Relaxed structures: amorphous La61Hf39 oxide

A learned potential made each cell by melting and quenching, and DFT then relaxed it at 0 K.

A cell of the glass, with its volume free (Hf14La22O61), relaxed in r2SCAN+rVV10:
97
Lattice="11.4247 0 0 0 11.4247 0 0 0 11.4247" pbc="T T T"
O 10.093 0.026 0.32
La 0.597 8.351 0.409
O 5.823 2.818 0.494
O 1.664 1.853 0.598
O 3.186 7.868 0.64
O 9.562 7.951 0.554
Hf 11.042 1.742 0.701
La 3.559 3.591 0.713
O 10.256 3.613 0.703
La 7.813 3.844 1.178
O 6.028 8.211 1.432
Hf 7.869 7.223 1.585
Hf 5.853 1.022 1.69
Hf 11.108 5.326 1.71
O 4.718 10.697 1.712
Hf 4.494 6.792 1.762
O 7.99 1.478 2.004
La 2.413 0.136 2.065
O 4.041 1.878 2.257
O 0.944 9.797 2.259
O 3.422 5.178 2.399
O 9.172 5.717 2.4
O 6.468 5.879 2.399
O 0.178 7.133 2.366
O 11.365 1.076 2.528
La 10.098 10.581 2.613
O 8.222 8.571 3.118
O 6.449 3.093 3.279
O 0.5 4.515 3.3
O 6.07 0.376 3.628
O 4.095 7.749 3.615
La 5.942 9.39 3.57
Hf 7.766 1.608 4.054
La 10.113 7.234 4.243
O 2.71 0.031 4.371
La 2.481 5.564 4.382
O 8.795 11.358 4.399
La 4.507 2.401 4.462
La 6.782 5.02 4.65
La 1.683 9.232 4.781
O 10.698 9.561 4.797
O 8.78 3.078 4.938
O 0.849 7.071 5.174
O 4.566 4.646 5.344
O 2.209 3.059 5.38
La 11.019 3.452 5.375
O 6.975 7.045 5.736
O 6.655 1.667 5.837
O 0.101 1.238 5.864
O 9.792 5.601 5.876
O 6.807 10.013 5.95
Hf 8.898 10.068 5.943
Hf 2.078 1.047 6.012
O 4.126 1.284 6.496
O 9.378 8.22 6.6
O 2.677 8.175 6.84
Hf 5.733 0.109 6.87
O 1.537 10.62 6.899
Hf 8.406 6.457 7.117
La 5.138 7.817 7.198
O 7.341 4.732 7.269
La 8.097 2.611 7.515
La 0.236 7.31 7.505
O 4.453 10.165 7.516
O 9.076 11.305 7.453
La 3.328 3.879 7.582
O 10.343 2.937 7.724
O 1.939 1.824 7.979
O 1.271 5.316 7.994
La 11.221 0.535 8.065
O 4.417 5.893 8.318
Hf 2.632 9.578 8.381
O 6.625 0.622 8.559
O 7.214 7.22 8.625
O 5.143 3.18 8.842
O 9.771 6.263 8.793
O 1.371 8.225 9.346
O 4.093 8.473 9.373
La 11.263 4.228 9.503
O 9.944 9.169 9.461
La 6.3 5.171 9.563
O 1.892 10.989 9.697
Hf 2.185 1.556 9.993
O 7.678 2.968 9.979
O 2.409 3.672 9.993
La 2.866 6.474 10.018
O 0.039 1.848 10.059
Hf 5.922 1.838 10.072
Hf 8.789 7.67 10.055
La 8.55 10.939 10.071
O 7.391 9.085 10.54
O 4.043 1.217 10.672
La 5.167 9.586 11.114
O 6.549 0.227 11.321
O 7.836 6.074 11.252
O 4.68 5.629 11.397
O 0.632 5.827 11.383

A cell of the glass, with its volume free (Hf14La22O61), relaxed in r2SCAN+rVV10:
97
Lattice="11.3908 0 0 0 11.3908 0 0 0 11.3908" pbc="T T T"
O 1.162 4.472 0.315
O 3.325 6.46 0.349
Hf 7.746 10.6 0.254
O 5.813 9.474 0.537
La 9.482 6.887 0.711
O 0.981 1.506 0.787
La 1.515 8.014 1.012
O 3.636 2.649 1.119
Hf 5.753 2.689 1.253
La 10.778 3.406 1.359
O 6.398 0.571 1.505
O 7.892 3.007 1.483
La 5.493 7.217 1.506
O 5.541 4.66 1.594
La 10.945 11.061 1.585
La 3.028 4.773 2.067
O 7.665 6.852 2.209
O 10.782 8.191 2.249
Hf 5.187 10.468 2.199
O 8.633 10.463 2.158
O 3.474 11.384 2.186
Hf 2.28 1.59 2.339
O 9.958 5.247 2.649
O 3.659 8.777 2.62
O 10.167 1.613 2.846
O 1.223 3.321 2.902
O 1.853 6.585 3.089
La 7.584 4.649 3.151
O 6.261 9.151 3.3
O 1.071 0.272 3.367
O 6.1 2.603 3.406
La 8.035 1.112 3.462
La 8.621 8.604 3.526
O 4.684 6.273 3.73
O 3.313 2.027 4.145
Hf 3.257 7.559 4.169
La 11.342 6.092 4.317
O 5.315 11.351 4.368
O 8.786 3.226 4.644
La 2.9 10.91 4.673
La -0.001 2.267 4.816
O 8.083 10.553 5.05
Hf 5.082 2.118 5.088
O 1.756 8.767 5.167
Hf 6.136 9.685 5.33
O 10.031 7.789 5.42
O 7.226 7.931 5.45
O 0.892 4.415 5.552
O 4.436 8.616 5.62
O 5.024 3.983 5.748
O 1.343 0.569 5.987
O 3.015 6.501 6.141
La 11.231 9.963 6.146
O 10.029 0.699 6.236
La 5.563 6.235 6.2
O 7.049 1.69 6.261
O 7.902 5.429 6.426
Hf 8.299 3.453 6.595
O 3.982 1.541 6.795
La 2.751 4.139 6.825
Hf 8.665 7.556 6.95
Hf 8.234 11.348 6.982
Hf 2.58 8.279 7.13
O 10.173 3.352 7.191
O 3.062 10.198 7.243
O 6.362 10.48 7.227
O 9.188 9.527 7.506
Hf 2.397 0.595 7.81
O 0.728 8.41 7.77
O 1.412 2.438 8.023
O 6.882 7.544 8.03
Hf 10.812 1.681 8.191
O 4.991 5.206 8.4
O 0.436 11.282 8.435
O 8.895 1.05 8.548
O 7.459 3.406 8.47
O 9.501 6.62 8.486
La 5.669 1.576 8.682
O 3.667 7.897 8.833
O 2.297 5.033 9.073
La 7.291 5.57 9.318
La 5.835 9.117 9.346
O 3.496 1.065 9.44
La 11.218 5.256 9.397
La 10.756 9.281 9.618
Hf 3.871 6.174 9.757
O 10.883 2.709 9.929
O 6.745 11.233 9.966
La 8.476 2.458 10.529
La 2.041 2.687 10.466
O 5.725 6.864 10.511
O 6.06 2.722 10.696
O 0.004 7.193 10.728
O 9.26 4.875 10.824
O 8.57 8.908 10.913
O 9.318 0.398 11.319
O 0.707 9.833 11.363
